Relaxed structures: P-1 HfZrO4(001) [baddeleyite (001)] on C2/c BiVO4(010)

1 cell of HfZrO4(001) on 1 of BiVO4(010), with [010] along [001]; the film is strained by +0.0% and −1.6% in the plane and +0.7% along its normal. The learned potential PET-MAD placed the film on the substrate, for up to three pairs of terminations. DFT then relaxed up to 6 Å on each side of the interface, with the rest of the substrate held and the rest of the film rigid, and the same atoms of each slab alone.

The interface (8 Bi, 8 Hf, 64 O, 8 V and 8 Zr atoms), relaxed in r2SCAN+rVV10:
96
Lattice="5.1104 0 0 0.0016 5.1177 0 0 0 57.6" pbc="T T F"
O 2.406 1.825 7.078
O 0.123 3.327 7.107
V 1.275 2.559 8.034
Bi 3.843 5.098 8.065
O 0.452 1.229 8.919
O 2.111 3.873 8.931
O 3.075 1.259 9.876
O 4.592 3.86 9.877
Bi 1.28 0.001 10.78
V 3.83 2.558 10.776
O 5.068 1.871 11.716
O 2.597 3.245 11.721
O 2.556 0.724 12.808
O 0.001 4.394 12.808
V 3.833 0 13.724
Bi 1.278 2.559 13.729
O 4.546 1.271 14.646
O 3.121 3.847 14.646
O 1.991 1.271 15.713
O 0.566 3.847 15.713
V 1.278 0 16.635
Bi 3.834 2.559 16.63
O 0.001 0.724 17.551
O 2.556 4.394 17.551
O 2.555 1.835 18.59
O 0.001 3.282 18.59
Bi 3.833 0 19.511
V 1.278 2.559 19.506
O 0.565 1.288 20.428
O 1.992 3.83 20.428
O 3.12 1.288 21.495
O 4.547 3.829 21.495
Bi 1.278 0 22.412
V 3.834 2.559 22.417
O 0 1.835 23.333
O 2.557 3.282 23.333
O 5.093 4.371 24.301
O 2.481 0.744 24.388
V 3.837 5.099 25.236
Bi 1.31 2.52 25.25
O 4.553 1.228 26.127
O 3.185 3.848 26.189
O 1.941 1.398 27.35
O 0.606 4.125 27.484
Bi 3.93 2.556 28.316
V 1.429 0.136 28.372
O 2.814 4.319 28.974
O 0.231 0.814 29.524
O 2.725 1.502 29.95
O 4.905 3.357 30.298
Hf 3.752 5.033 30.831
Zr 1.183 2.175 31.19
O 2.354 3.814 31.597
O 0.083 0.585 32.185
O 2.707 1.044 32.505
O 0.445 2.935 33.073
Zr 1.608 4.608 33.454
Hf 4.144 1.718 33.876
O 3.038 3.398 34.218
O 0.127 0.146 34.85
O 2.64 0.631 35.108
O 4.804 2.471 35.788
Hf 3.747 4.194 36.083
Zr 1.183 1.29 36.515
O 2.264 3.01 36.802
O 0.077 4.834 37.503
O 2.717 0.204 37.731
O 0.535 2.028 38.429
Zr 1.615 3.748 38.719
Hf 4.16 0.847 39.151
O 3.108 2.572 39.441
O 0.154 4.406 40.134
O 2.657 4.889 40.359
O 4.815 1.609 41.048
Hf 3.758 3.331 41.343
Zr 1.193 0.428 41.775
O 2.275 2.148 42.062
O 0.088 3.972 42.763
O 2.729 4.459 42.99
O 0.546 1.165 43.689
Zr 1.626 2.886 43.979
Hf 4.173 5.102 44.411
O 3.118 1.709 44.701
O 0.182 3.565 45.365
O 2.699 4.028 45.691
O 4.909 0.807 46.244
Hf 3.773 2.45 46.64
Zr 1.209 4.718 47.032
O 2.378 1.251 47.457
O 0.067 3.228 47.941
O 2.685 3.586 48.468
O 0.345 0.522 48.842
Zr 1.572 2.013 49.404
Hf 4.171 4.405 49.617
O 2.928 0.791 50.252
O 0.31 3.159 50.54

The strained slab of P-1 HfZrO4(001) [baddeleyite (001)] alone (8 Hf, 32 O and 8 Zr atoms), relaxed in r2SCAN+rVV10:
48
Lattice="5.1104 0 0 0.0016 5.1177 0 0 0 33.6" pbc="T T F"
O 2.499 1.024 6.505
O 4.982 3.375 6.822
Hf 3.747 4.909 7.434
Zr 1.246 2.171 7.647
O 2.467 3.67 8.197
O 0.145 0.584 8.58
O 2.765 0.954 9.096
O 0.455 2.919 9.605
Zr 1.605 4.591 10.01
Hf 4.152 1.74 10.413
O 3.023 3.384 10.792
O 0.115 0.152 11.359
O 2.631 0.62 11.677
O 4.807 2.476 12.342
Hf 3.75 4.199 12.637
Zr 1.185 1.295 13.069
O 2.266 3.016 13.356
O 0.08 4.839 14.057
O 2.72 0.209 14.285
O 0.537 2.033 14.983
Zr 1.618 3.753 15.273
Hf 4.163 0.852 15.705
O 3.11 2.577 15.995
O 0.156 4.411 16.688
O 2.66 4.894 16.913
O 4.818 1.614 17.602
Hf 3.76 3.336 17.897
Zr 1.196 0.433 18.329
O 2.277 2.153 18.616
O 0.091 3.977 19.317
O 2.732 4.465 19.544
O 0.548 1.171 20.243
Zr 1.629 2.891 20.533
Hf 4.175 5.107 20.965
O 3.121 1.714 21.255
O 0.185 3.57 21.919
O 2.701 4.033 22.245
O 4.911 0.812 22.798
Hf 3.775 2.455 23.194
Zr 1.211 4.723 23.586
O 2.381 1.256 24.011
O 0.07 3.233 24.495
O 2.687 3.591 25.022
O 0.348 0.527 25.396
Zr 1.574 2.018 25.958
Hf 4.174 4.41 26.171
O 2.93 0.796 26.806
O 0.313 3.164 27.094

The interface (8 Bi, 8 Hf, 64 O, 8 V and 8 Zr atoms), relaxed in r2SCAN+rVV10:
96
Lattice="5.1104 0 0 0.0016 5.1177 0 0 0 57.6" pbc="T T F"
O 2.406 1.825 7.082
O 0.123 3.327 7.111
V 1.275 2.559 8.037
Bi 3.843 5.098 8.068
O 0.452 1.229 8.923
O 2.111 3.873 8.934
O 3.075 1.259 9.88
O 4.592 3.86 9.88
Bi 1.28 0.001 10.783
V 3.83 2.558 10.779
O 5.068 1.871 11.719
O 2.597 3.245 11.724
O 2.556 0.724 12.811
O 0.001 4.394 12.811
V 3.833 0 13.727
Bi 1.278 2.559 13.732
O 4.546 1.271 14.649
O 3.121 3.847 14.649
O 1.991 1.271 15.717
O 0.566 3.847 15.717
V 1.278 0 16.639
Bi 3.834 2.559 16.634
O 0.001 0.724 17.555
O 2.556 4.394 17.555
O 2.555 1.835 18.593
O 0.001 3.282 18.593
Bi 3.833 0 19.514
V 1.278 2.559 19.509
O 0.565 1.288 20.431
O 1.992 3.83 20.431
O 3.12 1.288 21.499
O 4.547 3.829 21.499
Bi 1.278 0 22.416
V 3.834 2.559 22.421
O 0 1.835 23.337
O 2.557 3.282 23.337
O 2.574 0.743 24.307
O 0.078 4.373 24.393
V 3.833 0.02 25.24
Bi 1.247 2.597 25.248
O 3.115 3.891 26.131
O 4.487 1.273 26.189
O 0.617 3.724 27.35
O 1.96 0.992 27.489
Bi 3.734 2.569 28.314
V 1.129 4.983 28.373
O 4.853 0.803 28.966
O 2.312 4.298 29.534
O 4.951 3.608 29.959
O 2.75 1.778 30.297
Zr 3.92 0.1 30.835
Hf 1.373 2.951 31.198
O 0.222 1.313 31.606
O 2.464 4.523 32.19
O 4.991 4.078 32.508
O 2.125 2.16 33.06
Hf 0.971 0.497 33.451
Zr 3.533 3.389 33.871
O 4.662 1.709 34.215
O 2.43 4.976 34.849
O 5.068 4.481 35.112
O 2.876 2.659 35.8
Zr 3.955 0.939 36.09
Hf 1.392 3.84 36.522
O 0.338 2.115 36.811
O 2.494 0.281 37.505
O 4.998 4.916 37.73
O 2.046 3.078 38.419
Hf 0.988 1.356 38.713
Zr 3.535 4.259 39.146
O 4.616 2.539 39.433
O 2.428 0.715 40.133
O 5.069 0.228 40.361
O 2.887 3.522 41.06
Zr 3.967 1.801 41.349
Hf 1.403 4.702 41.782
O 0.349 2.978 42.071
O 2.505 1.143 42.764
O 5.008 0.66 42.989
O 2.057 3.941 43.679
Hf 0.999 2.218 43.973
Zr 3.545 0.004 44.406
O 4.627 3.401 44.693
O 2.428 1.565 45.368
O 5.062 1.091 45.688
O 2.826 4.337 46.258
Zr 3.976 2.687 46.646
Hf 1.422 0.437 47.037
O 0.279 3.886 47.448
O 2.547 1.923 47.948
O 5.075 1.534 48.458
O 2.272 4.631 48.845
Hf 1.074 3.109 49.354
Zr 3.576 0.722 49.644
O 4.814 4.285 50.228
O 2.293 1.973 50.534

The strained slab of P-1 HfZrO4(001) [baddeleyite (001)] alone (8 Hf, 32 O and 8 Zr atoms), relaxed in r2SCAN+rVV10:
48
Lattice="5.1104 0 0 0.0016 5.1177 0 0 0 33.6" pbc="T T F"
O 0.112 4.083 6.515
O 2.7 1.789 6.841
Zr 3.934 0.21 7.4
Hf 1.319 2.949 7.699
O 0.12 1.428 8.199
O 2.426 4.529 8.593
O 4.949 4.141 9.096
O 2.1 2.181 9.615
Hf 0.968 0.504 10.01
Zr 3.528 3.37 10.405
O 4.67 1.716 10.783
O 2.44 4.97 11.36
O 5.076 4.49 11.677
O 2.875 2.655 12.353
Zr 3.955 0.935 12.643
Hf 1.391 3.836 13.075
O 0.337 2.111 13.365
O 2.493 0.277 14.058
O 4.997 4.912 14.283
O 2.045 3.075 14.972
Hf 0.987 1.352 15.267
Zr 3.535 4.255 15.699
O 4.615 2.535 15.986
O 2.427 0.712 16.687
O 5.068 0.224 16.914
O 2.887 3.518 17.613
Zr 3.966 1.798 17.903
Hf 1.402 4.698 18.335
O 0.349 2.974 18.625
O 2.504 1.139 19.318
O 5.007 0.656 19.543
O 2.057 3.937 20.232
Hf 0.998 2.214 20.526
Zr 3.544 0 20.959
O 4.626 3.397 21.246
O 2.427 1.561 21.921
O 5.062 1.087 22.242
O 2.825 4.333 22.812
Zr 3.976 2.683 23.2
Hf 1.422 0.433 23.591
O 0.278 3.882 24.001
O 2.547 1.919 24.501
O 5.074 1.53 25.012
O 2.271 4.627 25.399
Hf 1.073 3.105 25.908
Zr 3.575 0.718 26.197
O 4.813 4.281 26.782
O 2.292 1.969 27.087

The interface (8 Bi, 8 Hf, 64 O, 8 V and 8 Zr atoms), relaxed in r2SCAN+rVV10:
96
Lattice="5.1104 0 0 0.0016 5.1177 0 0 0 57.6" pbc="T T F"
O 2.017 1.145 7.113
O 0.517 3.979 7.118
V 1.276 0.001 8.055
Bi 3.841 2.563 8.089
O 2.606 4.291 8.941
O 5.075 0.831 8.961
O 2.585 1.801 9.901
O 5.09 3.321 9.894
V 1.279 2.558 10.796
Bi 3.837 5.117 10.798
O 0.594 1.327 11.742
O 1.96 3.794 11.736
O 3.12 1.288 12.844
O 4.547 3.829 12.844
Bi 1.278 0 13.761
V 3.834 2.559 13.766
O 0 1.835 14.682
O 2.557 3.282 14.682
O 2.556 0.724 15.72
O 0.001 4.394 15.72
V 3.833 0 16.636
Bi 1.278 2.559 16.641
O 4.546 1.271 17.558
O 3.121 3.847 17.558
O 1.991 1.271 18.626
O 0.566 3.847 18.626
V 1.278 0 19.548
Bi 3.834 2.559 19.543
O 0.001 0.724 20.464
O 2.556 4.394 20.464
O 2.555 1.835 21.503
O 0.001 3.282 21.503
Bi 3.833 0 22.424
V 1.278 2.559 22.419
O 0.565 1.288 23.34
O 1.992 3.83 23.34
O 3.093 1.29 24.341
O 4.57 3.893 24.399
V 3.824 2.558 25.264
Bi 1.263 5.097 25.272
O 5.092 1.852 26.148
O 2.572 3.235 26.207
O 2.815 0.697 27.372
O 0.065 4.464 27.382
Bi 1.279 2.498 28.295
V 3.906 5.023 28.357
O 3.062 3.625 29.019
O 4.776 1.012 29.492
O 2.28 1.281 29.941
O 0.269 3.617 30.14
Hf 3.769 2.429 30.812
Zr 1.16 0.067 31.131
O 2.57 3.779 31.663
O 0.105 1.66 32.137
O 2.731 1.288 32.47
O 0.375 4.397 32.966
Zr 1.635 2.802 33.412
Hf 4.151 0.564 33.832
O 3.002 4.042 34.235
O 0.146 2.137 34.799
O 2.661 1.663 35.07
O 4.827 4.935 35.753
Hf 3.769 3.212 36.047
Zr 1.205 0.998 36.48
O 2.287 4.395 36.767
O 0.099 2.572 37.467
O 2.74 2.084 37.695
O 0.556 0.26 38.394
Zr 1.637 3.658 38.684
Hf 4.183 1.441 39.116
O 3.131 4.834 39.405
O 0.176 3 40.099
O 2.678 2.517 40.324
O 4.837 0.679 41.013
Hf 3.78 4.074 41.307
Zr 1.216 1.86 41.74
O 2.296 0.14 42.027
O 0.11 3.434 42.727
O 2.751 2.946 42.955
O 0.568 1.123 43.654
Zr 1.649 4.52 43.944
Hf 4.194 2.303 44.376
O 3.14 0.579 44.665
O 0.204 3.841 45.33
O 2.721 3.378 45.655
O 4.931 1.481 46.209
Hf 3.796 4.955 46.605
Zr 1.23 2.688 46.997
O 2.4 1.037 47.422
O 0.09 4.178 47.906
O 2.707 3.82 48.433
O 0.368 1.766 48.807
Zr 1.593 0.275 49.368
Hf 4.193 3.001 49.582
O 2.95 1.497 50.217
O 0.333 4.247 50.505
